Relaxed point defects in Na5Hf4Au3O12 (P-62m)

Each is one defect in a periodic cell, named by the atoms that it adds and removes. Nearby atoms may have rearranged, and its site needn't be the most stable one. Unless it was free, the lattice is the bulk crystal's, which may come from another functional.

One O vacancy (Au9Hf12Na15O35, charge +2), loosely relaxed in r2SCAN:
71
Lattice="8.4738 4.8923 0 0 9.7847 0 0 0 11.7428" pbc="T T T"
Na 1.769 9.786 0.045
O 1.087 1.831 1.62
O 3.892 3.07 1.556
O 0.707 4.892 1.599
O 6.353 4.893 1.559
O 3.893 6.716 1.554
O 6.722 7.942 1.595
O 1.083 7.952 1.619
O 6.718 11.623 1.588
O 3.398 9.787 1.894
Hf 2.884 7.991 2.647
Hf 2.882 1.797 2.651
Hf 5.708 6.497 2.691
Hf 8.469 8.158 2.674
Hf 8.462 11.409 2.67
Hf 5.707 13.073 2.682
Na 0.074 9.78 3.169
Na 5.642 9.786 3.244
Na 2.796 4.896 3.537
O 5.017 4.893 3.832
O 7.412 6.736 3.812
O 4.582 7.85 3.82
O 7.856 9.783 3.84
O 4.584 11.729 3.821
O 7.402 12.821 3.811
O 1.712 2.949 3.863
O 1.706 6.848 3.864
Au 2.461 9.808 5.638
Au 1.718 2.865 5.892
Au 4.939 4.906 5.873
Au 7.397 6.704 5.863
Au 1.689 6.945 5.887
Au 4.572 7.939 5.861
Au 7.83 9.782 5.877
Au 4.578 11.659 5.855
Au 7.373 12.822 5.861
O 1.721 2.97 7.914
O 4.941 4.894 7.893
O 1.715 6.823 7.906
O 7.378 6.758 7.893
O 4.545 7.924 7.895
O 7.819 9.781 7.897
O 4.542 11.653 7.89
O 7.37 12.797 7.891
O 2.184 9.786 7.985
Na 2.789 4.894 8.613
Na 8.467 4.889 8.585
Na 5.648 9.785 8.621
Hf 5.627 3.263 9.025
Hf 5.626 6.522 9.023
Hf 8.46 8.141 9.04
Hf 8.456 11.425 9.041
Hf 2.807 8.195 9.068
Hf 2.804 11.378 9.069
O 3.892 3.059 10.138
O 0.685 4.892 10.125
O 6.342 4.893 10.108
O 3.89 6.725 10.138
O 6.697 7.942 10.127
O 6.694 11.625 10.13
O 1.044 1.844 10.169
O 1.042 7.94 10.163
O 3.554 9.785 10.235
Na 1.922 3.383 11.692
Na 4.583 4.893 11.683
Na 1.921 6.401 11.69
Na 7.598 6.409 11.684
Na 4.831 8.216 11.665
Na 7.418 9.781 11.704
Na 4.829 11.351 11.665
Na 7.6 13.16 11.682

One Na vacancy (Au9Hf12Na14O36, charge -1), loosely relaxed in r2SCAN:
71
Lattice="8.4738 4.8923 0 0 9.7847 0 0 0 11.7428" pbc="T T T"
Na 1.934 3.307 -0.001
Na 4.627 4.894 0
Na 1.932 6.479 -0.001
Na 4.715 8.273 0
Na 4.716 11.297 0
O 1.046 1.888 1.632
O 3.876 3.062 1.586
O 0.69 4.893 1.617
O 6.356 4.893 1.603
O 3.877 6.727 1.587
O 1.045 7.898 1.632
O 6.706 7.951 1.61
O 6.705 11.617 1.61
O 3.618 9.786 1.664
Hf 5.639 3.259 2.698
Hf 5.64 6.525 2.698
Hf 2.809 8.17 2.668
Hf 8.472 8.156 2.734
Hf 2.81 11.401 2.67
Hf 8.472 11.412 2.734
Na 5.634 9.782 3.041
Na 8.473 14.674 2.992
Na 2.817 4.893 3.06
O 1.767 3.045 3.829
O 4.953 4.893 3.815
O 1.767 6.742 3.829
O 7.399 6.722 3.816
O 4.56 7.913 3.819
O 2.109 9.787 3.803
O 7.766 9.785 3.832
O 4.565 11.653 3.817
O 7.398 12.846 3.816
Au 1.791 3.098 5.87
Au 4.876 4.893 5.87
Au 1.8 6.676 5.87
Au 7.439 6.663 5.869
Au 4.578 7.958 5.869
Au 2.037 9.792 5.87
Au 7.704 9.788 5.869
Au 4.596 11.599 5.869
Au 7.428 12.898 5.869
O 1.768 3.043 7.911
O 4.953 4.893 7.926
O 1.768 6.742 7.912
O 7.4 6.723 7.923
O 4.562 7.914 7.919
O 2.109 9.787 7.938
O 7.766 9.785 7.906
O 4.567 11.65 7.92
O 7.4 12.846 7.921
Na 2.818 4.892 8.681
Na 0.002 9.785 8.749
Na 5.635 9.781 8.704
Hf 5.641 3.257 9.04
Hf 5.64 6.527 9.041
Hf 8.472 8.158 9.005
Hf 8.471 11.412 9.005
Hf 2.812 8.171 9.07
Hf 2.814 11.399 9.07
O 1.049 1.891 10.106
O 0.692 4.894 10.123
O 6.356 4.893 10.135
O 1.048 7.897 10.105
O 6.708 7.951 10.129
O 3.619 9.786 10.08
O 6.707 11.617 10.13
O 3.879 3.062 10.153
O 3.878 6.727 10.153
Na 7.755 6.4 11.74
Na 7.433 9.785 11.741
Na 7.751 13.168 11.74

One Hf vacancy (Au9Hf11Na15O36, charge -4), loosely relaxed in r2SCAN:
71
Lattice="8.4738 4.8923 0 0 9.7847 0 0 0 11.7428" pbc="T T T"
Na 1.95 6.514 0.039
Na 4.688 8.223 0.036
Na 1.841 9.735 0.037
Na 4.578 4.893 0.092
Na 4.78 11.313 0.09
Na 7.594 13.165 0.091
Na 1.78 3.409 0.257
Na 7.709 6.541 0.255
Na 7.461 9.629 0.259
O 1.256 1.558 1.423
O 0.85 5.203 1.428
O 6.373 7.924 1.423
O 3.904 3.07 1.57
O 6.356 4.879 1.569
O 3.775 6.678 1.593
O 1.074 8.076 1.595
O 3.634 9.717 1.591
O 6.696 11.635 1.569
Hf 2.742 1.666 2.681
Hf 0.016 6.439 2.685
Hf 5.725 6.585 2.684
Hf 2.828 8.156 2.666
Hf 5.652 3.267 2.76
Na 0.047 0.134 2.939
Na 2.689 4.866 2.941
Na 5.743 9.684 2.939
O 4.819 4.851 3.782
O 1.762 6.765 3.833
O 4.567 7.929 3.833
O 2.157 9.777 3.83
O 4.698 11.538 3.776
O 7.438 12.981 3.782
O 2.021 2.986 3.92
O 7.232 6.548 3.918
O 7.698 10.05 3.92
Au 4.818 4.88 5.825
Au 4.682 11.535 5.818
Au 7.449 12.96 5.824
Au 1.846 3.091 5.877
Au 7.407 6.632 5.878
Au 1.787 6.698 5.862
Au 4.605 7.974 5.859
Au 2.092 9.811 5.858
Au 7.694 9.866 5.88
O 4.97 4.905 7.913
O 1.743 6.746 7.938
O 4.584 7.919 7.933
O 2.148 9.799 7.935
O 4.568 11.644 7.91
O 7.407 12.814 7.912
O 1.749 3.048 7.951
O 7.412 6.745 7.955
O 7.784 9.782 7.955
Na 2.828 4.899 8.613
Na 0.005 9.777 8.611
Na 5.638 9.786 8.604
Hf 5.649 3.264 9.008
Hf 2.826 8.156 9.014
Hf 2.82 1.652 9.062
Hf 0 3.264 9.054
Hf 5.667 6.519 9.064
Hf 8.46 11.405 9.064
O 1.065 1.846 10.135
O 3.903 3.055 10.125
O 0.696 4.895 10.137
O 6.339 4.88 10.128
O 3.873 6.73 10.125
O 6.712 7.944 10.133
O 1.064 7.964 10.122
O 3.538 9.779 10.121
O 6.704 11.646 10.13

One Au vacancy (Au8Hf12Na15O36, charge -1), loosely relaxed in r2SCAN:
71
Lattice="8.4738 4.8923 0 0 9.7847 0 0 0 11.7428" pbc="T T T"
Na 1.97 3.331 0
Na 4.609 4.893 0
Na 7.602 6.424 0.001
Na 1.969 6.457 0
Na 4.735 8.256 -0.001
Na 1.798 9.786 0
Na 7.424 9.783 0
Na 4.734 11.313 0
Na 7.602 13.145 0
O 1.069 1.855 1.596
O 3.89 3.069 1.594
O 0.71 4.893 1.597
O 6.346 4.893 1.598
O 3.892 6.72 1.598
O 1.068 7.933 1.599
O 6.716 7.947 1.591
O 3.592 9.785 1.57
O 6.713 11.619 1.589
Hf 0.007 3.257 2.702
Hf 5.633 3.258 2.686
Hf 0.006 6.528 2.702
Hf 5.634 6.526 2.69
Hf 2.808 11.357 2.749
Hf 2.809 8.214 2.752
Na 2.826 4.893 3.021
Na 5.651 9.784 3.058
Na 0.006 9.782 3.367
O 1.754 3.041 3.821
O 4.966 4.892 3.816
O 1.753 6.745 3.821
O 7.38 6.783 3.831
O 4.581 7.933 3.825
O 2.168 9.786 3.779
O 7.791 9.785 3.812
O 4.58 11.638 3.82
O 7.376 12.781 3.829
Au 1.786 3.082 5.871
Au 4.902 4.899 5.871
Au 1.79 6.7 5.871
Au 7.399 6.752 5.872
Au 4.592 8 5.871
Au 7.725 9.793 5.871
Au 4.596 11.579 5.871
Au 7.389 12.798 5.872
O 1.755 3.041 7.921
O 4.967 4.892 7.927
O 1.754 6.744 7.921
O 7.382 6.78 7.913
O 4.583 7.932 7.917
O 7.792 9.784 7.93
O 4.581 11.637 7.922
O 7.377 12.781 7.915
O 2.168 9.785 7.966
Na 0.006 9.779 8.394
Na 2.826 4.893 8.72
Na 5.652 9.783 8.683
Hf 0.009 3.257 9.04
Hf 0.007 6.527 9.041
Hf 2.811 8.213 8.99
Hf 2.809 11.357 8.993
Hf 5.634 3.257 9.056
Hf 5.634 6.525 9.053
O 1.069 1.854 10.147
O 3.891 3.069 10.148
O 0.71 4.892 10.146
O 6.347 4.892 10.145
O 3.893 6.719 10.146
O 1.069 7.932 10.144
O 6.717 7.946 10.151
O 3.593 9.785 10.171
O 6.714 11.619 10.155

One interstitial O atom (Au9Hf12Na15O37, charge -2), loosely relaxed in r2SCAN:
73
Lattice="8.4738 4.8923 0 0 9.7847 0 0 0 11.7428" pbc="T T T"
Na 4.597 4.848 0.023
Na 2.008 6.425 0.017
Na 7.623 6.448 0.023
Na 4.72 8.27 0.022
Na 7.384 9.721 0.015
Na 7.548 13.203 0.018
O 2.824 11.413 0.067
O 0.666 4.877 1.616
O 6.398 4.899 1.629
O 3.867 6.685 1.628
O 1.089 7.924 1.618
O 6.678 7.983 1.629
O 6.711 11.658 1.617
O 0.82 1.804 1.685
O 3.974 3.282 1.686
O 3.678 9.59 1.684
Hf 2.825 11.413 2.143
Hf 5.647 6.522 2.649
Hf 8.471 11.413 2.688
Hf 0.007 3.248 2.848
Hf 5.632 3.256 2.849
Hf 2.828 8.167 2.848
Na 0.009 0.036 3.065
Na 2.851 4.865 3.062
Na 5.61 9.771 3.063
O 1.79 3.022 3.772
O 1.737 6.677 3.84
O 2.137 9.831 3.769
O 7.736 9.831 3.842
O 4.542 11.61 3.768
O 7.468 12.844 3.843
O 4.987 4.931 3.86
O 7.356 6.746 3.861
O 4.598 7.888 3.861
Au 1.831 3.049 5.871
Au 4.906 4.911 5.883
Au 1.792 6.622 5.876
Au 7.434 6.689 5.884
Au 4.607 7.976 5.883
Au 7.667 9.825 5.878
Au 2.089 9.867 5.871
Au 4.551 11.556 5.872
Au 7.487 12.913 5.877
O 4.978 4.934 7.91
O 1.74 6.69 7.913
O 7.36 6.737 7.911
O 4.607 7.897 7.909
O 7.749 9.823 7.915
O 7.455 12.837 7.913
O 1.801 3.002 7.98
O 2.151 9.847 7.985
O 4.524 11.613 7.986
Na 0.008 0.025 8.687
Na 2.843 4.87 8.691
Na 5.622 9.777 8.691
Hf 0.01 3.246 8.914
Hf 5.63 3.262 8.914
Hf 2.833 8.166 8.913
Hf 0 6.522 9.067
Hf 5.647 6.522 9.116
Hf 2.824 1.632 9.52
O 0.855 1.804 10.077
O 3.959 3.25 10.077
O 0.674 4.878 10.134
O 6.387 4.892 10.136
O 3.866 6.7 10.136
O 1.088 7.931 10.131
O 6.694 7.977 10.132
O 3.658 9.622 10.076
O 6.709 11.654 10.132
Na 1.621 3.446 11.741
Na 1.849 9.464 11.74
Na 4.998 11.549 11.74

One interstitial Na atom (Au9Hf12Na16O36, charge +1), loosely relaxed in r2SCAN:
73
Lattice="8.4738 4.8923 0 0 9.7847 0 0 0 11.7428" pbc="T T T"
Na 1.917 3.355 0.001
Na 1.918 6.426 0.002
Na 7.567 6.425 -0.001
Na 7.567 13.143 -0.001
O 1.038 1.834 1.614
O 3.867 3.049 1.621
O 0.677 4.892 1.62
O 6.336 4.892 1.617
O 3.868 6.735 1.62
O 6.697 7.933 1.586
O 1.039 7.95 1.615
O 3.492 9.784 1.587
O 6.698 11.638 1.585
Na 5.631 9.787 2.39
Hf 2.795 1.631 2.71
Hf 5.63 3.268 2.71
Hf 5.63 6.516 2.71
Hf 8.457 8.147 2.708
Hf 2.796 8.151 2.71
Hf 8.458 11.421 2.709
Na 2.801 4.89 3.094
Na 8.449 4.891 3.149
O 1.73 3.033 3.831
O 4.945 4.892 3.829
O 1.734 6.746 3.828
O 7.37 6.767 3.83
O 4.589 7.984 3.82
O 2.142 9.784 3.831
O 7.705 9.785 3.816
O 4.591 11.581 3.815
O 7.369 12.799 3.834
Na 5.627 9.782 4.769
Au 1.743 3.06 5.879
Au 4.898 4.895 5.88
Au 1.762 6.705 5.879
Au 7.412 6.716 5.884
Au 4.455 7.751 5.904
Au 2.077 9.795 5.884
Au 7.975 9.798 5.902
Au 4.467 11.822 5.901
Au 7.401 12.855 5.883
O 1.732 3.026 7.925
O 4.958 4.892 7.928
O 1.735 6.752 7.929
O 7.384 6.751 7.932
O 4.538 7.889 7.939
O 2.131 9.784 7.933
O 7.819 9.785 7.94
O 4.543 11.674 7.939
O 7.384 12.815 7.929
Na 5.636 9.782 8.642
Na 2.807 4.89 8.691
Na 8.457 4.891 8.668
Hf 2.801 1.632 9.053
Hf 5.635 3.266 9.052
Hf 5.635 6.515 9.054
Hf 8.464 8.147 9.053
Hf 2.801 8.151 9.055
Hf 8.464 11.42 9.053
O 6.688 7.958 10.146
O 3.524 9.785 10.148
O 6.688 11.611 10.146
O 1.045 1.837 10.159
O 3.863 3.068 10.156
O 0.702 4.892 10.157
O 6.339 4.891 10.156
O 3.863 6.716 10.16
O 1.044 7.948 10.158
Na 4.584 4.892 11.74
Na 4.714 8.203 11.692
Na 1.752 9.785 11.742
Na 7.457 9.785 11.684
Na 4.714 11.366 11.69

One interstitial Hf atom (Au9Hf13Na15O36, charge +4), loosely relaxed in r2SCAN:
73
Lattice="8.4738 4.8923 0 0 9.7847 0 0 0 11.7428" pbc="T T T"
Na 4.607 4.89 0.018
Na 4.79 11.339 0.006
Na 7.567 6.446 0.085
Na 7.567 13.113 0.082
O 0.928 1.853 1.531
O 0.93 7.933 1.535
O 3.419 9.784 1.49
O 0.583 4.895 1.622
O 3.822 3.055 1.669
O 3.824 6.734 1.666
O 6.58 7.901 1.664
O 6.577 11.67 1.667
O 6.229 4.893 1.763
Hf 2.66 1.643 2.525
Hf 2.662 8.141 2.529
Hf 8.362 8.174 2.709
Hf 8.358 11.398 2.715
Hf 5.541 3.274 2.798
Hf 5.541 6.516 2.799
Na 5.58 9.786 2.767
Na 2.693 4.892 3.077
Na 8.356 4.892 3.065
O 1.656 2.967 3.78
O 1.656 6.818 3.78
O 2.061 9.784 3.77
O 7.66 9.783 3.829
O 4.814 4.897 3.925
O 7.289 6.78 3.89
O 7.284 12.79 3.893
O 4.348 8.232 3.966
O 4.331 11.338 3.966
Hf 3.36 9.783 5.263
Au 1.818 2.981 5.796
Au 1.809 6.798 5.794
Au 7.461 6.741 5.902
Au 4.857 7.774 5.93
Au 7.723 9.784 5.859
Au 4.823 11.851 5.926
Au 7.47 12.832 5.906
Au 4.905 4.906 5.955
Au 0.844 9.821 6.38
O 2.784 9.761 7.327
O 1.902 3.012 7.814
O 1.901 6.755 7.81
O 7.539 6.707 7.926
O 4.845 7.869 7.931
O 7.935 9.778 7.869
O 4.832 11.699 7.932
O 7.543 12.862 7.931
O 5.141 4.889 7.97
Na 2.964 4.885 8.668
Na 5.815 9.783 8.713
Hf 3.016 8.107 8.921
Hf 3.015 11.453 8.936
Hf 0.158 3.252 8.985
Hf 0.155 6.526 8.981
Na 0.067 9.78 9.045
Hf 5.826 6.501 9.115
Hf 5.827 13.059 9.113
O 3.603 9.779 9.947
O 1.245 1.802 10.015
O 1.248 7.975 10.007
O 3.993 3.022 10.107
O 0.868 4.89 10.072
O 3.994 6.753 10.101
O 6.9 7.942 10.147
O 6.896 11.616 10.145
O 6.477 4.888 10.262
Na 1.821 9.777 11.518
Na 7.508 9.779 11.611
Na 1.919 3.363 11.658
Na 1.917 6.418 11.658
Na 4.786 8.227 11.741

One interstitial Au atom (Au10Hf12Na15O36, charge +1), loosely relaxed in r2SCAN:
73
Lattice="8.4738 4.8923 0 0 9.7847 0 0 0 11.7428" pbc="T T T"
O 1.047 1.813 1.587
O 3.883 3.057 1.571
O 0.706 4.892 1.57
O 6.38 4.891 1.589
O 3.881 6.724 1.568
O 6.707 7.949 1.564
O 1.045 7.972 1.589
O 3.53 9.783 1.562
O 6.708 11.619 1.558
Hf 2.833 1.637 2.664
Hf 0.001 3.272 2.664
Hf 5.637 6.525 2.665
Hf 2.833 8.146 2.664
Hf 8.471 11.402 2.661
Hf 5.638 13.037 2.661
Na 0 -0.001 2.979
Na 5.646 9.774 3.108
Na 2.824 4.894 3.154
O 1.74 3.011 3.806
O 4.998 4.887 3.805
O 1.732 6.775 3.804
O 7.344 6.855 3.812
O 4.555 7.89 3.816
O 2.267 9.789 3.814
O 7.813 9.783 3.813
O 4.569 11.652 3.813
O 7.332 12.704 3.817
Au 8.467 14.654 5.847
Au 1.772 3.072 5.858
Au 4.94 4.894 5.858
Au 1.764 6.729 5.858
Au 7.252 7.089 5.857
Au 4.548 7.877 5.858
Au 2.517 9.84 5.857
Au 7.779 9.78 5.857
Au 4.59 11.605 5.857
Au 7.203 12.503 5.857
O 1.741 3.014 7.91
O 4.997 4.889 7.911
O 1.735 6.775 7.912
O 7.346 6.854 7.902
O 4.558 7.894 7.899
O 2.267 9.791 7.899
O 7.812 9.785 7.902
O 4.572 11.652 7.902
O 7.335 12.707 7.897
Na 2.825 4.894 8.564
Na 5.647 9.777 8.622
Na 0 0.001 8.721
Hf 0.002 3.273 9.049
Hf 5.639 6.527 9.049
Hf 2.834 8.148 9.05
Hf 2.834 1.638 9.05
Hf 8.472 11.403 9.053
Hf 5.64 13.039 9.053
O 1.049 1.816 10.127
O 3.885 3.058 10.142
O 0.706 4.893 10.143
O 6.381 4.892 10.125
O 3.883 6.727 10.146
O 1.046 7.974 10.124
O 6.707 7.953 10.149
O 3.532 9.785 10.15
O 6.709 11.62 10.156
Na 1.939 3.362 11.73
Na 4.593 4.895 11.728
Na 1.941 6.426 11.728
Na 7.586 6.429 11.728
Na 4.77 8.262 11.73
Na 1.774 9.784 11.728
Na 7.403 9.784 11.728
Na 4.772 11.303 11.729
Na 7.587 13.143 11.73

O in place of one Na atom (Au9Hf12Na14O37, charge +1), loosely relaxed in r2SCAN:
72
Lattice="8.4738 4.8923 0 0 9.7847 0 0 0 11.7428" pbc="T T T"
O 1.105 1.912 1.524
O 6.255 4.895 1.513
O 1.114 7.862 1.511
O 3.891 3.035 1.578
O 0.686 4.886 1.579
O 3.897 6.747 1.575
O 6.724 7.925 1.555
O 3.503 9.784 1.556
O 6.725 11.645 1.558
Hf 2.802 1.623 2.667
Hf 0.007 3.237 2.667
Hf 5.666 3.282 2.661
Hf 0.013 6.546 2.66
Hf 5.66 6.502 2.655
Hf 2.802 8.151 2.654
Na 2.821 4.883 3.034
Na 5.651 9.789 3.048
O 1.745 3.022 3.81
O 4.967 4.895 3.805
O 1.759 6.746 3.804
O 7.337 6.832 3.83
O 4.574 7.924 3.816
O 2.246 9.766 3.829
O 7.813 9.795 3.804
O 4.575 11.667 3.803
O 7.372 12.761 3.818
Au 1.78 3.088 5.832
Au 4.86 4.908 5.832
Au 1.82 6.648 5.833
Au 7.313 6.74 5.824
Au 4.62 8.011 5.831
Au 2.174 9.682 5.825
Au 7.743 9.839 5.826
Au 4.637 11.632 5.826
Au 7.427 12.834 5.82
O 0.022 0.03 5.889
O 7.358 6.804 7.845
O 2.21 9.772 7.846
O 1.745 3.026 7.862
O 4.97 4.9 7.868
O 1.76 6.75 7.87
O 4.579 7.935 7.859
O 7.805 9.798 7.862
O 4.58 11.661 7.863
O 7.386 12.787 7.851
Na 0.008 0.015 8.46
Na 2.823 4.887 8.613
Na 5.652 9.793 8.651
Hf 2.826 1.638 9.001
Hf 0.004 3.267 9.002
Hf 5.65 3.27 9.005
Hf 0.008 6.527 9.008
Hf 5.645 6.521 9.013
Hf 2.825 8.148 9.014
O 1.057 1.832 10.073
O 3.885 3.056 10.091
O 0.701 4.892 10.092
O 6.36 4.9 10.081
O 3.891 6.739 10.098
O 6.717 7.945 10.095
O 1.064 7.957 10.083
O 3.521 9.791 10.094
O 6.718 11.639 10.095
Na 1.947 3.361 11.712
Na 4.579 4.89 11.704
Na 1.946 6.407 11.704
Na 7.6 6.412 11.732
Na 4.765 8.25 11.737
Na 1.753 9.785 11.733
Na 7.435 9.78 11.735
Na 4.754 11.331 11.731
Na 7.602 13.167 11.736

O in place of one Na atom (Au9Hf12Na14O37, charge -1), loosely relaxed in r2SCAN:
72
Lattice="8.4738 4.8923 0 0 9.7847 0 0 0 11.7428" pbc="T T T"
O 2.757 9.782 1.183
O 3.828 3.042 1.535
O 3.826 6.742 1.532
O 0.967 1.93 1.599
O 0.632 4.894 1.603
O 6.302 4.89 1.567
O 0.961 7.858 1.599
O 6.671 7.918 1.578
O 6.671 11.647 1.577
O 4.137 9.785 1.749
Hf 2.748 1.634 2.621
Hf 2.747 8.148 2.62
Hf 5.593 3.258 2.667
Hf 5.59 6.522 2.664
Hf 8.399 8.157 2.697
Hf 8.399 11.412 2.701
Na 8.444 4.89 3.024
Na 2.754 4.893 3.078
Na 5.56 9.777 3.556
O 1.721 3.003 3.786
O 4.908 4.891 3.778
O 7.333 6.73 3.803
O 1.723 6.777 3.784
O 4.481 7.833 3.82
O 2.156 9.784 3.764
O 7.76 9.785 3.845
O 4.485 11.728 3.819
O 7.332 12.836 3.807
Au 1.763 3.072 5.834
Au 4.869 4.897 5.839
Au 1.777 6.701 5.836
Au 2.091 9.795 5.834
Au 7.418 6.666 5.851
Au 4.535 7.892 5.856
Au 7.727 9.798 5.873
Au 4.549 11.669 5.857
Au 7.399 12.894 5.853
O 1.752 3.029 7.88
O 4.975 4.89 7.899
O 1.752 6.749 7.884
O 7.398 6.731 7.903
O 4.555 7.888 7.899
O 2.127 9.784 7.903
O 7.771 9.784 7.905
O 4.56 11.674 7.904
O 7.398 12.832 7.903
Na 5.611 9.783 8.549
Na 2.825 4.891 8.598
Na 0.006 9.784 8.689
Hf -0.001 3.258 9.004
Hf 5.649 3.261 9.028
Hf 5.646 6.519 9.026
Hf 8.472 11.415 9.006
Hf 2.814 8.169 9.054
Hf 2.814 11.397 9.052
O 3.645 9.784 10.031
O 1.057 1.881 10.091
O 3.878 3.066 10.128
O 0.696 4.89 10.113
O 6.355 4.891 10.125
O 3.879 6.72 10.128
O 1.054 7.903 10.089
O 6.711 7.934 10.116
O 6.71 11.631 10.122
Na 1.913 3.314 11.716
Na 4.587 4.886 11.699
Na 7.722 6.377 11.723
Na 1.908 6.465 11.716
Na 4.757 8.259 11.698
Na 7.388 9.785 11.729
Na 4.754 11.31 11.704
Na 7.723 13.194 11.727

O in place of one Na atom (Au9Hf12Na14O37, charge -3), loosely relaxed in r2SCAN:
72
Lattice="8.4738 4.8923 0 0 9.7847 0 0 0 11.7428" pbc="T T T"
Na 4.785 8.289 0.032
Na 7.444 9.785 0.013
Na 4.786 11.28 0.033
Na 7.908 6.32 0.12
Na 7.901 13.245 0.117
O 1.019 2.349 1.428
O 1.016 7.446 1.43
O 3.823 3.069 1.474
O 3.822 6.715 1.475
O 6.277 4.893 1.593
O 6.627 7.917 1.58
O 3.925 9.783 1.647
O 6.628 11.656 1.581
O 0.532 4.895 1.652
O 1.481 9.788 1.652
Hf 2.62 8.298 2.432
Hf 2.617 11.276 2.431
Hf 5.508 3.243 2.654
Hf 5.507 6.542 2.652
Hf 8.373 8.17 2.718
Hf 8.375 11.404 2.721
Na 2.679 4.892 2.999
Na 5.513 9.784 3.218
Na 8.427 4.891 3.33
O 1.652 2.932 3.8
O 4.82 4.893 3.784
O 7.275 6.728 3.821
O 1.657 6.851 3.799
O 4.433 7.871 3.777
O 4.435 11.696 3.775
O 7.273 12.842 3.826
O 2.23 9.786 3.926
O 7.674 9.787 3.87
Au 1.762 3.029 5.815
Au 4.856 4.899 5.834
Au 1.777 6.747 5.815
Au 4.554 7.923 5.806
Au 4.577 11.636 5.807
Au 7.404 6.671 5.855
Au 2.205 9.797 5.917
Au 7.687 9.794 5.889
Au 7.391 12.891 5.858
O 1.814 3.025 7.877
O 5.048 4.887 7.901
O 7.471 6.715 7.917
O 1.815 6.75 7.879
O 4.623 7.889 7.887
O 7.831 9.781 7.923
O 4.628 11.665 7.891
O 7.469 12.844 7.916
O 2.148 9.782 7.974
Na 2.891 4.888 8.499
Na 5.689 9.774 8.624
Na 0.058 9.779 8.802
Hf 0.064 3.249 9.001
Hf 0.063 6.528 9.001
Hf 5.713 6.522 9.028
Hf 2.885 8.165 9.044
Hf 2.885 11.396 9.045
Hf 5.714 13.036 9.028
O 3.723 9.781 10.035
O 1.126 1.881 10.08
O 3.94 3.074 10.108
O 0.783 4.889 10.1
O 6.423 4.888 10.115
O 3.941 6.706 10.111
O 1.125 7.899 10.077
O 6.771 7.953 10.104
O 6.772 11.61 10.109
Na 2.03 3.427 11.633
Na 2.026 6.358 11.637
Na 4.675 4.89 11.712

O in place of one Hf atom (Au9Hf11Na15O37, charge -4), loosely relaxed in r2SCAN:
72
Lattice="8.4738 4.8923 0 0 9.7847 0 0 0 11.7428" pbc="T T T"
Na 4.614 8.16 0.077
Na 1.81 9.684 0.059
Na 4.68 11.295 0.111
Na 7.571 13.215 0.107
Na 4.555 4.863 0.166
Na 1.83 3.347 0.273
Na 7.829 6.791 0.387
O 0.108 4.598 1.365
O 6.276 7.9 1.443
O 1.293 1.502 1.452
O 6.693 11.61 1.538
O 3.931 2.999 1.626
O 6.358 4.836 1.609
O 1.468 5.16 1.558
O 3.778 6.604 1.64
O 1.058 7.954 1.557
O 3.611 9.647 1.605
Hf 0.005 6.306 2.628
Hf 5.722 6.535 2.705
Hf 2.805 8.074 2.672
Hf 2.767 11.379 2.715
Hf 5.683 12.981 2.769
Na 0.044 0.069 2.988
Na 5.755 9.611 2.972
Na 2.831 4.814 3.225
O 1.732 6.714 3.847
O 2.156 9.699 3.847
O 4.723 11.472 3.81
O 7.496 12.834 3.757
O 4.932 4.78 3.859
O 7.249 6.545 3.934
O 4.54 7.862 3.859
O 2.032 2.897 3.968
O 7.73 10.01 3.959
Au 4.673 11.502 5.848
Au 7.458 12.897 5.808
Au 1.836 3.047 5.919
Au 4.87 4.85 5.884
Au 7.418 6.63 5.902
Au 1.768 6.687 5.87
Au 4.589 7.938 5.879
Au 2.07 9.773 5.874
Au 7.693 9.844 5.913
O 1.733 6.757 7.939
O 4.57 7.91 7.949
O 4.534 11.659 7.934
O 7.37 12.824 7.913
O 1.726 3.051 7.981
O 4.947 4.91 7.957
O 7.391 6.757 7.986
O 2.125 9.814 7.952
O 7.772 9.785 7.973
Na 5.619 9.788 8.546
Na 2.802 4.904 8.609
Na 8.449 4.892 8.623
Hf 5.625 3.264 9.035
Hf 2.814 8.169 9.007
Hf 8.447 11.425 9.045
Hf 2.796 1.657 9.087
Hf 5.649 6.522 9.102
Hf 8.459 8.17 9.081
O 0.692 4.934 10.135
O 3.844 6.74 10.145
O 1.042 7.988 10.113
O 6.675 7.99 10.14
O 3.522 9.781 10.143
O 6.683 11.625 10.13
O 1.047 1.867 10.175
O 3.883 3.048 10.164
O 6.313 4.875 10.152
Na 1.98 6.513 11.681
Na 7.071 9.777 11.668
